Relaxed structures from a DFT study of Os on Rh's site at the coherent twin boundary on (111) in Rh (Fm-3m)

They can include metastable forms and reference structures, such as a clean host or a free molecule. Learned potentials proposed many of the starting structures, and made any amorphous part.

A guest at one site (OsRh191), relaxed in r2SCAN:
192
Lattice="8.0634 -4.6554 0 0 9.3109 0 0 0 35.1183" pbc="T T T"
Rh 2.688 0 -0.002
Rh 5.377 -0.001 0
Rh 1.344 2.328 -0.002
Rh 4.031 2.328 -0.002
Rh 2.688 4.657 0
Rh 8.062 4.655 0
Rh 5.376 -3.104 2.193
Rh 1.345 -0.775 2.194
Rh 4.031 -0.775 2.194
Rh 6.717 -0.775 2.189
Rh 0.001 1.552 2.194
Rh 2.688 1.552 2.197
Rh 5.375 1.552 2.194
Rh 1.344 3.878 2.194
Rh 4.032 3.878 2.194
Rh 6.722 3.881 2.189
Rh 0 6.207 2.193
Rh 2.688 6.205 2.189
Rh 6.72 -3.879 4.39
Rh 5.375 -1.551 4.39
Rh 8.059 -1.549 4.382
Rh 1.345 0.776 4.395
Rh 4.031 0.776 4.395
Rh 6.719 0.776 4.39
Rh 2.688 3.103 4.395
Rh 5.38 3.106 4.382
Rh 1.344 5.431 4.39
Rh 4.032 5.431 4.39
Rh 0.001 7.759 4.39
Rh 2.688 7.754 4.382
Rh 4.031 -2.326 6.577
Rh 6.722 -2.328 6.577
Rh 2.688 0.014 6.602
Rh 5.386 -0.006 6.572
Rh 1.356 2.321 6.602
Rh 4.019 2.321 6.602
Rh 6.717 2.327 6.577
Rh 8.054 4.65 6.572
Rh 0.002 4.654 6.577
Rh 2.688 4.667 6.572
Rh 5.374 4.654 6.577
Rh 1.344 6.985 6.577
Rh 5.376 -3.104 8.777
Rh 1.348 -0.764 8.777
Rh 4.027 -0.764 8.777
Rh 6.722 -0.777 8.777
Rh 0.012 1.55 8.777
Rh 5.363 1.55 8.777
Os 2.688 1.552 8.777
Rh 1.352 3.87 8.777
Rh 4.024 3.87 8.777
Rh 6.717 3.878 8.777
Rh 0 6.207 8.777
Rh 2.688 6.21 8.777
Rh 4.031 -2.326 10.977
Rh 6.722 -2.328 10.977
Rh 2.688 0.014 10.952
Rh 5.386 -0.006 10.982
Rh 1.356 2.321 10.952
Rh 4.019 2.321 10.952
Rh 6.717 2.327 10.977
Rh 8.054 4.65 10.982
Rh 0.002 4.654 10.977
Rh 2.688 4.667 10.982
Rh 5.374 4.654 10.977
Rh 1.344 6.985 10.977
Rh 6.72 -3.879 13.165
Rh 5.375 -1.551 13.165
Rh 8.059 -1.549 13.173
Rh 1.345 0.776 13.159
Rh 4.031 0.776 13.159
Rh 6.719 0.776 13.165
Rh 2.688 3.103 13.159
Rh 5.38 3.106 13.173
Rh 1.344 5.431 13.165
Rh 4.032 5.431 13.165
Rh 0.001 7.759 13.165
Rh 2.688 7.754 13.173
Rh 5.376 -3.104 15.361
Rh 1.345 -0.775 15.36
Rh 4.031 -0.775 15.36
Rh 6.717 -0.775 15.366
Rh 0.001 1.552 15.36
Rh 2.688 1.552 15.358
Rh 5.375 1.552 15.36
Rh 1.344 3.878 15.36
Rh 4.032 3.878 15.36
Rh 6.722 3.881 15.366
Rh 0 6.207 15.361
Rh 2.688 6.205 15.366
Rh 4.032 -2.327 17.558
Rh 6.72 -2.328 17.558
Rh 2.688 0 17.556
Rh 5.377 -0.001 17.555
Rh 1.344 2.328 17.556
Rh 4.031 2.328 17.556
Rh 6.719 2.327 17.558
Rh 0 4.655 17.558
Rh 2.688 4.657 17.555
Rh 5.375 4.655 17.558
Rh 8.062 4.655 17.555
Rh 1.344 6.984 17.558
Rh 6.72 -3.88 19.752
Rh 2.688 -1.551 19.753
Rh 5.376 -1.552 19.752
Rh 1.344 0.776 19.751
Rh 4.032 0.776 19.751
Rh 6.719 0.776 19.752
Rh 0 3.103 19.753
Rh 2.688 3.103 19.751
Rh 5.375 3.103 19.753
Rh 1.344 5.431 19.752
Rh 4.032 5.431 19.752
Rh 0 7.759 19.752
Rh 5.376 -3.104 21.949
Rh 1.344 -0.776 21.948
Rh 4.032 -0.776 21.948
Rh 6.72 -0.776 21.949
Rh 0 1.552 21.948
Rh 5.375 1.552 21.948
Rh 1.344 3.879 21.948
Rh 4.032 3.879 21.948
Rh 6.72 3.88 21.949
Rh 0 6.207 21.949
Rh 2.688 6.207 21.949
Rh 2.688 1.552 21.951
Rh 4.032 -2.328 24.136
Rh 6.72 -2.328 24.136
Rh 0 0 24.136
Rh 2.688 0 24.136
Rh 5.376 0 24.136
Rh 1.344 2.328 24.136
Rh 4.032 2.328 24.136
Rh 6.719 2.328 24.136
Rh 0 4.655 24.136
Rh 2.688 4.656 24.136
Rh 5.375 4.655 24.136
Rh 1.344 6.983 24.136
Rh 6.719 -3.88 26.336
Rh 2.688 -1.552 26.336
Rh 5.376 -1.552 26.336
Rh 1.344 0.776 26.336
Rh 4.031 0.776 26.336
Rh 6.72 0.776 26.336
Rh 0 3.103 26.336
Rh 2.688 3.103 26.336
Rh 5.375 3.103 26.336
Rh 1.344 5.432 26.336
Rh 4.032 5.432 26.336
Rh 0 7.759 26.336
Rh 4.032 -2.328 28.537
Rh 6.72 -2.328 28.537
Rh 0 0 28.537
Rh 2.688 0 28.536
Rh 5.376 0 28.537
Rh 1.344 2.328 28.536
Rh 4.032 2.328 28.536
Rh 6.719 2.328 28.537
Rh 0 4.655 28.537
Rh 2.688 4.656 28.537
Rh 5.375 4.655 28.537
Rh 1.344 6.983 28.537
Rh 5.376 -3.104 30.724
Rh 1.344 -0.776 30.724
Rh 4.032 -0.776 30.724
Rh 6.72 -0.776 30.724
Rh 0 1.552 30.724
Rh 2.688 1.552 30.722
Rh 5.375 1.552 30.724
Rh 1.344 3.879 30.724
Rh 4.032 3.879 30.724
Rh 6.72 3.88 30.724
Rh 0 6.207 30.724
Rh 2.688 6.207 30.724
Rh 6.72 -3.88 32.921
Rh 2.688 -1.551 32.92
Rh 5.376 -1.552 32.921
Rh 1.344 0.776 32.921
Rh 4.032 0.776 32.921
Rh 6.719 0.776 32.921
Rh 0 3.103 32.92
Rh 2.688 3.103 32.921
Rh 5.375 3.103 32.92
Rh 1.344 5.431 32.921
Rh 4.032 5.431 32.921
Rh 0 7.759 32.921
Rh 4.032 -2.327 35.115
Rh 6.72 -2.328 35.115
Rh 6.719 2.327 35.115
Rh 0 4.655 35.115
Rh 5.375 4.655 35.115
Rh 1.344 6.984 35.115

A guest at one site (OsRh191), relaxed in r2SCAN:
192
Lattice="8.0634 -4.6554 0 0 9.3109 0 0 0 35.1183" pbc="T T T"
Rh 6.719 -2.328 -0.002
Rh 0 0 0
Rh 2.687 0 -0.002
Rh 5.376 0 -0.002
Rh 1.344 2.327 -0.002
Rh 6.72 2.328 -0.002
Rh 2.688 4.655 -0.002
Rh 5.376 4.656 -0.002
Rh 1.343 6.983 -0.002
Rh 5.371 -3.101 2.185
Rh 1.343 -0.775 2.197
Rh 4.031 -0.775 2.194
Rh 6.72 -0.777 2.194
Rh 0 1.55 2.197
Rh 2.693 1.555 2.185
Rh 5.377 1.553 2.194
Rh 1.344 3.878 2.194
Rh 4.033 3.88 2.194
Rh 6.721 3.88 2.197
Rh 0 6.202 2.185
Rh 2.687 6.208 2.194
Rh 6.73 -3.886 4.406
Rh 2.697 -1.557 4.385
Rh 5.377 -1.552 4.391
Rh 1.333 0.77 4.406
Rh 4.031 0.775 4.391
Rh 6.72 0.777 4.391
Rh 0 3.114 4.385
Rh 2.687 3.103 4.391
Rh 5.367 3.099 4.385
Rh 1.344 5.433 4.391
Rh 4.033 5.431 4.391
Rh 0 7.771 4.406
Rh 4.032 -2.328 6.576
Rh 6.729 -2.345 6.577
Os 0 0 6.59
Rh 2.668 0 6.577
Rh 5.376 0 6.579
Rh 1.334 2.31 6.577
Rh 4.031 2.328 6.576
Rh 6.73 2.345 6.577
Rh 0 4.656 6.576
Rh 2.688 4.655 6.579
Rh 5.396 4.656 6.577
Rh 1.334 7.001 6.577
Rh 5.368 -3.099 8.785
Rh 1.344 -0.776 8.763
Rh 4.032 -0.776 8.775
Rh 6.719 -0.776 8.775
Rh 0 1.552 8.763
Rh 2.696 1.556 8.785
Rh 5.376 1.552 8.775
Rh 1.344 3.879 8.775
Rh 4.032 3.88 8.775
Rh 6.719 3.879 8.763
Rh 0 6.198 8.785
Rh 2.688 6.207 8.775
Rh 4.029 -2.326 10.979
Rh 6.718 -2.33 10.977
Rh 0 0 10.98
Rh 2.687 0.002 10.977
Rh 5.376 0 10.978
Rh 1.345 2.326 10.977
Rh 4.034 2.329 10.979
Rh 6.722 2.328 10.977
Rh 0 4.652 10.979
Rh 2.688 4.655 10.978
Rh 5.377 4.658 10.977
Rh 1.341 6.983 10.977
Rh 6.719 -3.879 13.164
Rh 2.687 -1.551 13.164
Rh 5.375 -1.551 13.167
Rh 1.344 0.776 13.164
Rh 4.033 0.776 13.167
Rh 6.72 0.775 13.167
Rh 0 3.103 13.164
Rh 2.689 3.104 13.167
Rh 5.377 3.104 13.164
Rh 1.344 5.43 13.167
Rh 4.031 5.432 13.167
Rh 0 7.759 13.164
Rh 5.376 -3.104 15.362
Rh 1.344 -0.776 15.361
Rh 4.032 -0.776 15.361
Rh 6.72 -0.776 15.361
Rh 0 1.552 15.361
Rh 2.688 1.552 15.362
Rh 5.376 1.552 15.361
Rh 1.344 3.88 15.361
Rh 4.032 3.879 15.361
Rh 6.72 3.88 15.361
Rh 0 6.207 15.362
Rh 2.688 6.207 15.361
Rh 4.032 -2.328 17.557
Rh 6.72 -2.328 17.557
Rh 0 0 17.557
Rh 2.688 0 17.557
Rh 5.376 0 17.558
Rh 1.344 2.328 17.557
Rh 4.032 2.328 17.557
Rh 6.72 2.328 17.557
Rh 0 4.655 17.557
Rh 2.688 4.655 17.558
Rh 5.376 4.655 17.557
Rh 1.344 6.983 17.557
Rh 6.72 -3.88 19.753
Rh 2.688 -1.552 19.752
Rh 5.376 -1.552 19.752
Rh 1.344 0.776 19.753
Rh 4.032 0.776 19.752
Rh 6.72 0.776 19.752
Rh 0 3.104 19.752
Rh 2.688 3.104 19.752
Rh 5.376 3.104 19.752
Rh 1.344 5.431 19.752
Rh 4.032 5.431 19.752
Rh 0 7.759 19.753
Rh 5.376 -3.104 21.949
Rh 1.344 -0.776 21.949
Rh 4.032 -0.776 21.949
Rh 6.72 -0.776 21.949
Rh 0 1.552 21.949
Rh 2.688 1.552 21.949
Rh 5.376 1.552 21.949
Rh 1.344 3.88 21.949
Rh 4.032 3.879 21.949
Rh 6.72 3.88 21.949
Rh 0 6.207 21.949
Rh 2.688 6.207 21.949
Rh 4.032 -2.328 24.136
Rh 6.719 -2.328 24.136
Rh 0 0 24.136
Rh 2.688 0 24.136
Rh 5.376 0 24.136
Rh 1.344 2.328 24.136
Rh 4.032 2.328 24.136
Rh 6.72 2.328 24.136
Rh 0 4.656 24.136
Rh 2.688 4.655 24.136
Rh 5.376 4.655 24.136
Rh 1.344 6.983 24.136
Rh 6.72 -3.88 26.336
Rh 2.688 -1.552 26.337
Rh 5.376 -1.552 26.336
Rh 1.344 0.776 26.336
Rh 4.032 0.776 26.336
Rh 6.719 0.776 26.336
Rh 0 3.104 26.337
Rh 2.688 3.104 26.336
Rh 5.376 3.104 26.337
Rh 1.344 5.431 26.336
Rh 4.032 5.431 26.336
Rh 0 7.759 26.336
Rh 4.031 -2.328 28.536
Rh 6.72 -2.328 28.537
Rh 0 0 28.535
Rh 2.688 0 28.537
Rh 5.376 0 28.537
Rh 1.344 2.328 28.537
Rh 4.032 2.328 28.536
Rh 6.72 2.328 28.537
Rh 0 4.655 28.536
Rh 2.688 4.655 28.537
Rh 5.376 4.655 28.537
Rh 1.344 6.983 28.537
Rh 5.376 -3.104 30.723
Rh 1.344 -0.776 30.725
Rh 4.032 -0.776 30.724
Rh 6.72 -0.776 30.724
Rh 0 1.551 30.725
Rh 2.687 1.552 30.723
Rh 5.376 1.552 30.724
Rh 1.344 3.879 30.724
Rh 4.032 3.879 30.724
Rh 6.72 3.88 30.725
Rh 0 6.208 30.723
Rh 2.688 6.207 30.724
Rh 6.72 -3.88 32.921
Rh 2.689 -1.552 32.923
Rh 5.376 -1.552 32.919
Rh 1.344 0.776 32.921
Rh 4.032 0.776 32.919
Rh 6.72 0.776 32.919
Rh 0 3.105 32.923
Rh 2.688 3.104 32.919
Rh 5.375 3.103 32.923
Rh 1.344 5.431 32.919
Rh 4.032 5.431 32.919
Rh 0 7.759 32.921
Rh 4.03 -2.327 35.113
Rh 4.033 2.329 35.113
Rh 0 4.653 35.113

A guest at one site (OsRh191), relaxed in r2SCAN:
192
Lattice="8.0634 -4.6554 0 0 9.3109 0 0 0 35.1183" pbc="T T T"
Rh 4.031 -2.327 -0.002
Rh 0.001 0.001 0.001
Rh 2.687 0.001 0.001
Rh 5.375 0 -0.002
Rh 1.344 2.327 0.001
Rh 6.72 2.328 -0.002
Rh 0 4.654 -0.002
Rh 2.688 4.654 -0.002
Rh 5.377 4.656 -0.002
Rh 5.377 -3.104 2.194
Rh 1.344 -0.765 2.209
Rh 4.04 -0.781 2.188
Rh 6.72 -0.777 2.194
Rh 0.01 1.546 2.209
Rh 2.678 1.546 2.209
Rh 5.375 1.552 2.194
Rh 1.344 3.889 2.188
Rh 4.031 3.879 2.194
Rh 6.711 3.875 2.188
Rh 0 6.208 2.194
Rh 2.688 6.208 2.194
Rh 6.738 -3.879 4.389
Rh 5.376 -1.552 4.39
Rh 2.678 -1.536 4.389
Os 1.344 0.776 4.39
Rh 4.013 0.776 4.389
Rh 6.72 0.776 4.389
Rh 0.009 3.087 4.389
Rh 2.679 3.087 4.389
Rh 5.376 3.104 4.39
Rh 1.344 5.431 4.39
Rh 4.032 5.431 4.389
Rh 0.01 7.775 4.389
Rh 4.03 -2.327 6.576
Rh 6.711 -2.323 6.583
Rh 0.01 0.006 6.562
Rh 2.677 0.006 6.562
Rh 5.374 0.001 6.576
Rh 1.344 2.316 6.562
Rh 4.04 2.333 6.583
Rh 6.721 2.329 6.576
Rh 0 4.654 6.576
Rh 2.688 4.654 6.576
Rh 5.377 4.656 6.576
Rh 1.344 6.974 6.583
Rh 5.376 -3.104 8.778
Rh 1.344 -0.774 8.773
Rh 4.037 -0.779 8.786
Rh 6.72 -0.776 8.778
Rh 0.001 1.551 8.773
Rh 2.687 1.551 8.773
Rh 5.375 1.551 8.778
Rh 1.344 3.885 8.786
Rh 4.031 3.879 8.778
Rh 6.714 3.877 8.786
Rh 0 6.208 8.778
Rh 2.688 6.208 8.778
Rh 4.032 -2.329 10.98
Rh 6.72 -2.328 10.979
Rh 0 0 10.975
Rh 2.688 0 10.975
Rh 5.376 0 10.98
Rh 1.344 2.328 10.975
Rh 4.031 2.328 10.979
Rh 6.719 2.327 10.98
Rh -0.001 4.656 10.98
Rh 2.689 4.656 10.98
Rh 5.375 4.656 10.98
Rh 1.344 6.983 10.979
Rh 6.72 -3.879 13.166
Rh 2.687 -1.551 13.166
Rh 5.375 -1.552 13.167
Rh 1.344 0.776 13.163
Rh 4.031 0.776 13.166
Rh 6.72 0.776 13.163
Rh 0 3.103 13.166
Rh 2.688 3.103 13.166
Rh 5.376 3.104 13.167
Rh 1.344 5.431 13.167
Rh 4.032 5.431 13.163
Rh 0 7.76 13.166
Rh 5.376 -3.104 15.362
Rh 1.344 -0.776 15.362
Rh 4.032 -0.776 15.362
Rh 6.72 -0.776 15.362
Rh 0 1.552 15.362
Rh 2.688 1.552 15.362
Rh 5.375 1.552 15.362
Rh 1.344 3.88 15.362
Rh 4.031 3.88 15.362
Rh 6.719 3.879 15.362
Rh 0 6.208 15.362
Rh 2.688 6.208 15.362
Rh 4.032 -2.328 17.557
Rh 6.72 -2.328 17.558
Rh 0 0 17.557
Rh 2.688 0 17.557
Rh 5.376 0 17.557
Rh 1.344 2.328 17.557
Rh 4.031 2.328 17.558
Rh 6.719 2.328 17.557
Rh 0 4.656 17.557
Rh 2.688 4.656 17.557
Rh 5.376 4.655 17.557
Rh 1.344 6.983 17.558
Rh 6.72 -3.88 19.752
Rh 2.688 -1.552 19.752
Rh 5.376 -1.552 19.753
Rh 1.344 0.776 19.753
Rh 4.032 0.776 19.752
Rh 6.72 0.776 19.752
Rh 0 3.104 19.752
Rh 2.688 3.104 19.752
Rh 5.376 3.104 19.753
Rh 1.344 5.431 19.753
Rh 4.032 5.431 19.752
Rh 0 7.759 19.752
Rh 5.376 -3.104 21.949
Rh 1.344 -0.776 21.949
Rh 4.032 -0.776 21.949
Rh 6.72 -0.776 21.949
Rh 0 1.552 21.949
Rh 2.688 1.552 21.949
Rh 5.376 1.552 21.949
Rh 1.344 3.879 21.949
Rh 4.032 3.88 21.949
Rh 6.72 3.88 21.949
Rh 0 6.207 21.949
Rh 2.688 6.207 21.949
Rh 4.032 -2.328 24.136
Rh 6.719 -2.328 24.136
Rh 0 0 24.136
Rh 2.688 0 24.136
Rh 5.376 0 24.136
Rh 1.344 2.328 24.136
Rh 4.032 2.328 24.136
Rh 6.72 2.328 24.136
Rh 0 4.655 24.136
Rh 2.688 4.655 24.136
Rh 5.376 4.656 24.136
Rh 1.344 6.983 24.136
Rh 6.72 -3.879 26.336
Rh 2.688 -1.552 26.336
Rh 5.376 -1.552 26.336
Rh 1.344 0.776 26.335
Rh 4.032 0.776 26.336
Rh 6.72 0.776 26.336
Rh 0 3.103 26.336
Rh 2.688 3.103 26.336
Rh 5.376 3.104 26.336
Rh 1.344 5.431 26.336
Rh 4.032 5.431 26.336
Rh 0 7.759 26.336
Rh 4.032 -2.328 28.536
Rh 6.72 -2.328 28.536
Rh 0 0 28.537
Rh 2.688 0 28.537
Rh 5.375 0 28.536
Rh 1.344 2.328 28.537
Rh 4.031 2.327 28.536
Rh 6.719 2.328 28.536
Rh 0 4.655 28.536
Rh 2.688 4.655 28.536
Rh 5.376 4.655 28.536
Rh 1.344 6.984 28.536
Rh 5.376 -3.104 30.722
Rh 1.344 -0.776 30.724
Rh 4.033 -0.777 30.726
Rh 6.72 -0.776 30.722
Rh 0 1.552 30.724
Rh 2.688 1.552 30.724
Rh 5.376 1.552 30.722
Rh 1.344 3.881 30.726
Rh 4.032 3.88 30.722
Rh 6.718 3.879 30.726
Rh 0 6.207 30.722
Rh 2.688 6.207 30.722
Rh 6.72 -3.879 32.92
Rh 2.687 -1.552 32.92
Rh 5.374 -1.551 32.917
Rh 1.344 0.776 32.922
Rh 4.031 0.776 32.92
Rh 6.72 0.776 32.921
Rh 0 3.103 32.92
Rh 2.688 3.103 32.92
Rh 5.377 3.105 32.917
Rh 1.344 5.429 32.917
Rh 4.032 5.431 32.921
Rh 0.001 7.759 32.92
Rh 6.715 -2.325 35.107
Rh 4.036 2.33 35.107
Rh 1.344 6.978 35.107

A guest at one site (OsRh191), relaxed in r2SCAN:
192
Lattice="8.0634 -4.6554 0 0 9.3109 0 0 0 35.1183" pbc="T T T"
Rh 4.032 -2.327 -0.001
Rh 6.721 -2.328 -0.001
Rh 2.688 0.011 0.014
Rh 1.353 2.322 0.014
Rh 4.022 2.322 0.014
Rh 6.719 2.327 -0.001
Rh 0.001 4.655 -0.001
Rh 5.375 4.655 -0.001
Rh 1.344 6.984 -0.001
Rh 5.376 -3.104 2.193
Rh 1.353 -0.76 2.193
Rh 4.022 -0.76 2.193
Rh 6.719 -0.776 2.193
Rh 0.019 1.552 2.193
Os 2.688 1.552 2.192
Rh 5.357 1.552 2.193
Rh 1.353 3.863 2.193
Rh 4.022 3.863 2.193
Rh 6.72 3.88 2.193
Rh 0 6.207 2.193
Rh 2.688 6.207 2.193
Rh 6.721 -3.879 4.388
Rh 5.375 -1.551 4.388
Rh 8.055 -1.547 4.395
Rh 1.354 0.782 4.373
Rh 4.022 0.782 4.373
Rh 6.718 0.776 4.388
Rh 2.688 3.092 4.373
Rh 5.384 3.109 4.395
Rh 1.344 5.43 4.388
Rh 4.032 5.43 4.388
Rh 2.688 7.749 4.395
Rh 0.001 7.76 4.388
Rh 4.032 -2.327 6.577
Rh 6.721 -2.328 6.577
Rh 2.688 0.001 6.574
Rh 5.38 -0.002 6.585
Rh 1.345 2.327 6.574
Rh 4.031 2.327 6.574
Rh 6.719 2.327 6.577
Rh 0.001 4.655 6.577
Rh 2.688 4.66 6.585
Rh 5.375 4.655 6.577
Rh 8.059 4.653 6.585
Rh 1.344 6.984 6.577
Rh 5.376 -3.104 8.776
Rh 1.344 -0.776 8.778
Rh 4.032 -0.776 8.778
Rh 6.719 -0.776 8.781
Rh 0 1.552 8.778
Rh 2.688 1.552 8.776
Rh 5.376 1.552 8.778
Rh 1.344 3.88 8.778
Rh 4.032 3.88 8.778
Rh 6.72 3.88 8.781
Rh 0 6.207 8.776
Rh 2.688 6.207 8.781
Rh 4.031 -2.327 10.978
Rh 6.72 -2.327 10.978
Rh 0 0 10.979
Rh 2.688 0 10.977
Rh 5.376 0 10.979
Rh 1.344 2.328 10.977
Rh 4.031 2.328 10.977
Rh 6.719 2.328 10.978
Rh 0 4.655 10.978
Rh 2.688 4.656 10.979
Rh 5.376 4.655 10.978
Rh 1.344 6.983 10.978
Rh 6.72 -3.88 13.165
Rh 2.688 -1.552 13.166
Rh 5.376 -1.552 13.165
Rh 1.344 0.776 13.165
Rh 4.032 0.776 13.165
Rh 6.719 0.776 13.165
Rh 0 3.104 13.166
Rh 2.688 3.103 13.165
Rh 5.376 3.104 13.166
Rh 1.344 5.431 13.165
Rh 4.032 5.431 13.165
Rh 0 7.759 13.165
Rh 5.376 -3.104 15.361
Rh 1.344 -0.776 15.362
Rh 4.032 -0.776 15.362
Rh 6.72 -0.776 15.362
Rh 0 1.552 15.362
Rh 2.688 1.552 15.362
Rh 5.376 1.552 15.362
Rh 1.344 3.88 15.362
Rh 4.032 3.88 15.362
Rh 6.719 3.879 15.362
Rh 0 6.207 15.361
Rh 2.688 6.207 15.362
Rh 4.032 -2.328 17.557
Rh 6.72 -2.328 17.557
Rh 0 0 17.557
Rh 2.688 0 17.557
Rh 5.376 0 17.557
Rh 1.344 2.328 17.557
Rh 4.032 2.328 17.557
Rh 6.719 2.328 17.557
Rh 0 4.655 17.557
Rh 2.688 4.655 17.557
Rh 5.376 4.655 17.557
Rh 1.344 6.983 17.557
Rh 6.72 -3.879 19.752
Rh 2.688 -1.552 19.752
Rh 5.375 -1.552 19.752
Rh 1.344 0.776 19.752
Rh 4.032 0.776 19.752
Rh 6.719 0.776 19.752
Rh 0 3.104 19.752
Rh 2.688 3.104 19.752
Rh 5.376 3.104 19.752
Rh 1.344 5.431 19.752
Rh 4.032 5.431 19.752
Rh 0 7.759 19.752
Rh 5.376 -3.104 21.949
Rh 1.344 -0.776 21.949
Rh 4.032 -0.776 21.949
Rh 6.719 -0.776 21.949
Rh 0 1.552 21.949
Rh 2.688 1.552 21.949
Rh 5.376 1.552 21.949
Rh 1.344 3.88 21.949
Rh 4.032 3.88 21.949
Rh 6.72 3.88 21.949
Rh 0 6.207 21.949
Rh 2.688 6.207 21.949
Rh 4.032 -2.328 24.136
Rh 6.72 -2.328 24.136
Rh 0 0 24.136
Rh 2.688 0 24.136
Rh 5.376 0 24.136
Rh 1.344 2.328 24.136
Rh 4.032 2.328 24.136
Rh 6.719 2.328 24.136
Rh 0 4.655 24.136
Rh 2.688 4.656 24.136
Rh 5.375 4.655 24.136
Rh 1.344 6.983 24.136
Rh 6.72 -3.88 26.336
Rh 2.688 -1.551 26.335
Rh 5.376 -1.552 26.336
Rh 1.344 0.776 26.337
Rh 4.031 0.776 26.337
Rh 6.719 0.776 26.336
Rh 0.001 3.103 26.335
Rh 2.688 3.103 26.337
Rh 5.375 3.103 26.335
Rh 1.344 5.431 26.336
Rh 4.031 5.431 26.336
Rh 0 7.759 26.336
Rh 4.032 -2.328 28.535
Rh 6.72 -2.328 28.535
Rh 2.688 0 28.537
Rh 5.377 -0.001 28.538
Rh 1.344 2.328 28.537
Rh 4.032 2.328 28.537
Rh 6.719 2.328 28.535
Rh 0 4.655 28.535
Rh 2.688 4.656 28.538
Rh 5.375 4.655 28.535
Rh 8.063 4.655 28.538
Rh 1.344 6.983 28.535
Rh 5.376 -3.104 30.724
Rh 1.345 -0.776 30.724
Rh 4.031 -0.776 30.724
Rh 6.718 -0.775 30.72
Rh 0.001 1.552 30.724
Rh 2.688 1.552 30.726
Rh 5.375 1.552 30.724
Rh 1.344 3.879 30.724
Rh 4.032 3.879 30.724
Rh 6.721 3.88 30.72
Rh 0 6.207 30.724
Rh 2.688 6.205 30.72
Rh 6.721 -3.879 32.921
Rh 5.375 -1.551 32.921
Rh 8.059 -1.549 32.912
Rh 1.345 0.777 32.923
Rh 4.031 0.777 32.923
Rh 6.718 0.776 32.921
Rh 2.688 3.102 32.923
Rh 5.38 3.106 32.912
Rh 1.344 5.43 32.921
Rh 4.031 5.43 32.921
Rh 0.001 7.76 32.921
Rh 2.688 7.754 32.912
Rh 5.384 -0.005 35.11
Rh 2.688 4.665 35.11
Rh 8.055 4.651 35.11
